Relaxed structures: Ca2Y2CAs2

In Ca2Y2CAs2, every As atom was replaced by P, Sb or Bi. Each began in the structure of Ca2Y2CAs2, and the atoms and the lattice relaxed within its symmetry.

Ca2Y2CSb2 (P-6m2), held on the lattice of Ca2Y2CAs2, relaxed in PBEsol (GPAW):
{"group": "P-6m2", "cell": {"a": 4.159, "c": 11.763}, "sites": [["C", "1e", "2/3", "1/3", 0], ["Ca", "2i", "2/3", "1/3", 0.2032], ["Sb", "2h", "1/3", "2/3", 0.3465], ["Y", "1c", "1/3", "2/3", 0], ["Y", "1f", "2/3", "1/3", 0.5]]}
